Relaxed surfaces of InSbO2F4 (P2/c)

Miller indices refer to the conventional cell with roughly a = 7.2 Å, b = 10.4 Å, c = 5.5 Å, beta = 82.0°. A slab's termination, or an adsorbate's site, needn't be the most stable one. Unless it was free, the lattice is the bulk crystal's, which may come from another functional.

A (010) slab (32 F, 8 In, 16 O and 8 Sb atoms), relaxed in r2SCAN+rVV10 with the first 37 atoms held:
64
Lattice="5.6042 0 0 0.8938 7.2191 0 0 0 34.0269" pbc="T T F"
F 2.848 2.382 11.494
F 0.848 4.837 11.494
F 1.401 0 12.153
F 5.38 2.248 12.196
F 3.92 4.971 12.196
In 1.634 1.772 13.085
In 2.062 5.447 13.085
F 1.848 3.61 13.951
F 3.359 1.204 14.084
F 5.941 6.015 14.084
F 0.557 1.204 14.753
F 3.139 6.015 14.753
F 4.65 3.61 14.886
In 4.436 1.772 15.752
In 4.864 5.447 15.752
F 2.577 2.248 16.641
F 1.118 4.971 16.641
F 4.203 0 16.684
F 5.65 2.382 17.343
F 3.65 4.837 17.343
O 1.401 0 17.576
Sb 1.68 1.753 18.412
Sb 2.016 5.466 18.412
O 1.848 3.61 18.896
O 3.43 1.305 19.059
O 5.87 5.914 19.059
O 0.628 1.305 19.951
O 3.068 5.914 19.951
O 4.65 3.61 20.113
Sb 4.482 1.753 20.597
Sb 4.818 5.466 20.597
O 4.203 0 21.434
F 2.848 2.382 21.667
F 0.848 4.837 21.667
F 1.401 0 22.325
F 5.38 2.248 22.368
F 3.92 4.971 22.368
F 1.027 2.406 6.645
F 2.669 4.813 6.645
O 1.401 0 7.503
Sb 1.669 1.761 8.285
Sb 2.027 5.458 8.285
O 3.469 1.344 8.818
O 5.831 5.875 8.818
O 1.848 3.61 8.878
O 0.607 1.298 9.804
O 3.089 5.921 9.804
O 4.65 3.61 9.936
Sb 4.465 1.76 10.417
Sb 4.835 5.459 10.417
O 4.203 0 11.239
In 1.626 1.779 23.259
In 2.07 5.44 23.259
F 1.848 3.61 24.109
F 3.291 1.21 24.349
F 6.009 6.009 24.349
F 4.65 3.61 24.454
F 0.617 1.26 25.024
F 3.078 5.96 25.024
In 4.497 2.022 25.83
In 4.803 5.197 25.83
F 4.203 0 26.624
F 3.41 3.524 26.713
F 5.89 3.695 26.713

A (11-1) slab (48 F, 12 In, 24 O and 12 Sb atoms), relaxed in r2SCAN+rVV10 with the first 32 atoms held:
96
Lattice="9.7129 0 0 -3.7492 10.9924 0 0 0 25.4892" pbc="T T F"
O 4.687 5.656 11.05
O 2.359 7.269 11.025
Sb 1.322 8.875 11.161
F 4.356 2.501 11.307
In 8.035 3.563 11.349
F 2.228 4.552 11.279
F 0.354 10.642 11.521
F 1.705 1.512 11.604
O -0.17 8.004 12.011
F -2.288 9.638 12.121
O 7.014 6.788 12.199
In 0.196 0.305 12.266
Sb 3.197 6.064 12.261
F -0.413 4.847 12.409
F 8.766 2.008 12.509
F 6.561 4.042 12.639
F 4.687 10.051 12.85
F 6.231 1.092 12.981
F 1.948 9.246 13.08
In 5.088 2.795 13.223
Sb -1.662 8.029 13.229
O 4.234 7.305 13.29
F 3.823 4.455 13.368
O 1.705 6.089 13.478
F 3.579 1.588 13.885
F 1.181 3.451 13.968
In 3.213 10.53 14.14
F 0.928 0.6 14.182
F -0.694 9.54 14.211
Sb 0.213 5.218 14.328
O 6.561 8.437 14.439
O -0.824 6.824 14.464
F 6.684 1.617 6.196
F -1.783 10.785 7.017
O -0.925 8.222 7.231
F -0.749 2.944 7.828
F -1.314 5.6 7.863
O 5.7 9.477 8.033
In 6.66 2.152 8.051
O 1.246 5.952 8.105
Sb -2.173 9.339 8.124
F 7.413 0.069 8.317
F 5.706 3.846 8.276
O 3.278 8.224 8.39
In 0.906 3.859 8.573
F 3.02 4.296 8.675
F 5.39 6.454 8.703
Sb -0.301 6.993 8.66
F 1.914 2.025 8.835
F 4.788 1.09 8.857
In 3.193 6.306 8.982
O 0.556 8.571 9.407
Sb 4.212 9.542 9.374
O -2.09 7.748 9.46
F -1.61 10.418 9.632
F 7.134 2.212 10.116
In 3.27 1.225 10.186
F 7.117 5.106 10.166
F -0.198 5.919 10.228
F 0.061 3.276 10.33
F 5.333 10.984 10.304
Sb 6.175 6.796 10.485
O 5.181 8.416 10.643
O 2.789 9.997 10.623
O 6.067 5.677 14.846
O -1.254 4.096 14.866
Sb 5.073 7.297 15.004
F 5.914 3.108 15.185
F 1.473 10.816 15.159
In 2.014 1.875 15.303
F 1.733 8.174 15.261
F 4.131 8.987 15.323
F 7.863 0.889 15.373
F 3.145 3.675 15.857
O 3.625 6.345 16.03
Sb 7.036 4.551 16.115
O 0.979 5.522 16.082
In -1.658 7.787 16.507
F 0.496 2.011 16.632
F 3.37 1.076 16.654
Sb 1.836 7.1 16.829
F 5.858 7.639 16.786
F -1.485 9.797 16.814
In 0.629 10.234 16.916
O -1.743 5.869 17.099
F 7.584 3.031 17.172
F 5.542 10.247 17.213
In 8.337 0.949 17.438
Sb 3.708 4.754 17.365
O 0.289 8.141 17.384
O 5.548 4.616 17.456
F 2.849 8.493 17.627
F 6.033 0.157 17.661
O 2.46 5.871 18.258
F 3.318 3.308 18.472
F 8.313 1.484 19.294

A (021) slab (48 F, 12 In, 24 O and 12 Sb atoms), relaxed in r2SCAN+rVV10 with the first 40 atoms held:
96
Lattice="7.2743 0 0 -1.3772 15.0736 0 0 0 25.5658" pbc="T T F"
F 4.216 12.246 10.792
F 1.515 13.27 10.806
F 1.608 0.856 10.932
F 6.355 1.905 10.88
O 1.028 8.275 10.889
O 5.557 9.56 10.923
F 5.071 4.564 11.007
F 2.37 5.588 11.021
F -0.516 11.847 12.049
O 5.902 6.905 12.142
F 4.154 0.67 12.19
F 2.548 3.249 12.21
O 0.172 4.537 12.298
O 3.465 8.302 12.294
F 2.025 10.559 12.335
F 5.322 14.475 12.263
Sb 5.328 8.674 12.609
Sb 1.602 8.583 12.692
In 1.271 12.466 12.746
In 4.97 12.486 12.728
In 2.304 1.244 12.838
In 6.003 1.264 12.819
Sb 5.672 5.147 12.874
Sb 1.946 5.057 12.957
F 5.249 3.172 13.231
O 3.809 5.428 13.272
O -0.172 9.193 13.268
F 0.575 14.329 13.303
O 1.373 6.825 13.424
F 4.726 10.481 13.356
F 3.121 13.06 13.376
F 0.516 1.884 13.517
F 4.905 8.142 14.545
O 1.717 4.171 14.642
F 2.204 9.166 14.559
F 5.666 12.874 14.634
O 6.246 5.455 14.677
F 0.919 11.826 14.686
F 5.759 0.46 14.76
F 3.058 1.484 14.774
F 4.421 8.778 7.346
F 1.502 9.983 7.463
F -0.029 5.276 7.732
O 4.508 14.438 7.714
F 0.389 1.396 7.885
F 3.562 5.025 8.393
F 1.866 7.423 8.368
O 5.163 11.209 8.432
O 2.614 12.406 8.428
F 3.882 1.775 8.457
F 1.2 14.586 8.466
O -0.525 8.727 8.59
F 5.864 3.236 8.666
In 5.821 1.131 8.879
Sb 4.48 12.93 8.877
In 2.009 1.449 9.036
In 5.54 5.299 9.057
In 1.621 5.493 9.061
Sb 4.951 9.287 9.084
Sb 0.858 12.643 9.094
Sb 1.264 9.195 9.182
F 1.598 3.404 9.379
F 4.71 7.206 9.415
O -0.859 13.424 9.379
O 3.114 9.567 9.631
O 0.605 10.949 9.839
F -0.09 5.944 10.089
F 3.855 14.543 10.117
F 2.043 14.261 15.449
F 0.09 7.787 15.477
O 6.67 2.781 15.727
O 4.161 4.163 15.935
O 0.859 0.306 16.186
F 2.564 6.525 16.151
F 5.676 10.326 16.187
Sb 6.01 4.535 16.384
Sb 6.416 1.088 16.471
Sb 2.323 4.443 16.482
In 5.653 8.238 16.505
In 1.734 8.432 16.509
In 5.265 12.281 16.53
Sb 2.794 0.8 16.689
In 1.453 12.6 16.687
F 1.41 10.494 16.9
O 0.525 5.004 16.976
O 4.66 1.324 17.138
O 2.111 2.522 17.134
F 3.393 11.955 17.109
F 4.697 14.218 17.1
F 5.408 6.308 17.198
F 3.713 8.706 17.173
F -0.389 12.335 17.68
F 0.029 8.455 17.834
O 1.389 14.366 17.852
F 5.772 3.747 18.102
F 2.854 4.953 18.22

A (010) slab (32 F, 8 In, 16 O and 8 Sb atoms), relaxed in r2SCAN+rVV10:
64
Lattice="5.6042 0 0 0.8938 7.2191 0 0 0 34.016" pbc="T T F"
F 0.335 1.386 6.801
F 4.413 7.093 7.024
F 4.468 3.807 7.463
In 4.446 1.703 7.995
In 4.846 5.611 8.345
F 2.648 2.176 8.964
F 1.155 5.02 8.972
F 4.462 0.094 9.324
F 5.727 2.358 9.622
F 3.647 4.816 9.804
O 2.414 7.16 9.949
Sb 1.679 1.741 10.736
Sb 2.007 5.46 10.83
O 1.834 3.594 11.239
O 5.848 5.878 11.443
O 3.391 1.299 11.47
O 0.599 1.271 12.256
O 3.039 5.879 12.39
O 4.652 3.601 12.504
Sb 4.485 1.74 12.968
Sb 4.807 5.451 13.003
O 5.112 7.206 13.817
F 2.864 2.373 14.067
F 0.845 4.824 14.06
F 5.41 2.228 14.727
F 2.308 7.217 14.716
F 3.93 4.96 14.781
In 2.059 5.445 15.644
In 1.651 1.768 15.653
F 1.849 3.61 16.516
F 5.944 6.018 16.649
F 3.375 1.205 16.654
F 0.564 1.207 17.317
F 3.133 6.02 17.313
F 4.659 3.615 17.451
In 4.449 1.78 18.323
In 4.857 5.457 18.313
F 2.577 2.265 19.186
F 1.098 4.997 19.24
F 4.199 0.008 19.251
F 5.663 2.401 19.907
F 3.644 4.852 19.9
O 1.396 0.019 20.15
Sb 1.701 1.773 20.964
Sb 2.023 5.485 20.999
O 1.856 3.624 21.463
O 3.468 1.346 21.577
O 5.908 5.953 21.711
O 0.66 1.346 22.524
O 3.116 5.926 22.496
O 4.674 3.63 22.727
Sb 4.501 1.765 23.136
Sb 4.829 5.484 23.231
O 4.093 0.065 24.018
F 2.861 2.408 24.163
F 0.781 4.867 24.345
F 2.046 7.13 24.643
F 5.353 2.204 24.995
F 3.859 5.049 25.003
In 1.661 1.613 25.622
In 2.062 5.522 25.971
F 2.04 3.418 26.504
F 2.095 0.131 26.942
F 6.173 5.839 27.165

A (010) slab (48 F, 12 In, 24 O and 12 Sb atoms), relaxed in r2SCAN+rVV10 with the first 38 atoms held:
96
Lattice="5.6042 0 0 0.8938 7.2191 0 0 0 44.1995" pbc="T T F"
F 2.577 2.248 16.641
F 1.118 4.971 16.641
F 4.203 0 16.684
F 5.65 2.382 17.343
F 3.65 4.837 17.343
O 1.401 0 17.576
Sb 1.68 1.753 18.412
Sb 2.016 5.466 18.412
O 1.848 3.61 18.896
O 3.43 1.305 19.059
O 5.87 5.914 19.059
O 0.628 1.305 19.951
O 3.068 5.914 19.951
O 4.65 3.61 20.113
Sb 4.482 1.753 20.597
Sb 4.818 5.466 20.597
O 4.203 0 21.434
F 2.848 2.382 21.667
F 0.848 4.837 21.667
F 1.401 0 22.325
F 5.38 2.248 22.368
F 3.92 4.971 22.368
In 1.634 1.772 23.258
In 2.062 5.447 23.258
F 1.848 3.61 24.124
F 3.359 1.204 24.256
F 5.941 6.015 24.256
F 0.557 1.204 24.926
F 3.139 6.015 24.926
F 4.65 3.61 25.059
In 4.436 1.772 25.925
In 4.864 5.447 25.925
F 2.577 2.248 26.814
F 1.118 4.971 26.814
F 4.203 0 26.857
F 5.65 2.382 27.515
F 3.65 4.837 27.515
O 1.401 0 27.749
F 1.007 2.408 6.653
F 2.689 4.811 6.653
O 1.401 0 7.505
Sb 1.661 1.762 8.288
Sb 2.035 5.457 8.288
O 3.463 1.344 8.817
O 5.837 5.875 8.817
O 1.848 3.61 8.88
O 0.6 1.3 9.808
O 3.096 5.919 9.808
O 4.65 3.61 9.942
Sb 4.454 1.76 10.418
Sb 4.846 5.459 10.418
O 4.203 0 11.24
F 2.824 2.37 11.484
F 0.872 4.849 11.484
F 1.401 0 12.155
F 5.351 2.25 12.203
F 3.949 4.969 12.203
In 1.608 1.776 13.084
In 2.088 5.443 13.084
F 1.848 3.61 13.947
F 3.342 1.215 14.082
F 5.958 6.005 14.082
F 0.549 1.201 14.758
F 3.147 6.018 14.758
F 4.65 3.61 14.886
In 4.429 1.773 15.751
In 4.871 5.446 15.751
Sb 1.681 1.753 28.585
Sb 2.015 5.466 28.585
O 1.848 3.61 29.07
O 3.431 1.309 29.234
O 5.869 5.911 29.234
O 0.628 1.3 30.12
O 3.067 5.919 30.12
O 4.65 3.61 30.305
Sb 4.486 1.75 30.773
Sb 4.814 5.469 30.773
O 4.203 0 31.608
F 2.863 2.369 31.872
F 0.833 4.85 31.872
F 5.406 2.205 32.533
F 3.895 5.014 32.533
F 1.401 0 32.565
In 1.64 1.783 33.466
In 2.056 5.436 33.466
F 1.848 3.61 34.321
F 3.302 1.208 34.555
F 4.65 3.61 34.641
F 5.998 6.011 34.555
F 0.624 1.261 35.227
F 3.072 5.958 35.227
In 4.506 2.025 36.03
In 4.794 5.194 36.03
F 4.203 0 36.828
F 3.412 3.533 36.904
F 5.888 3.686 36.904
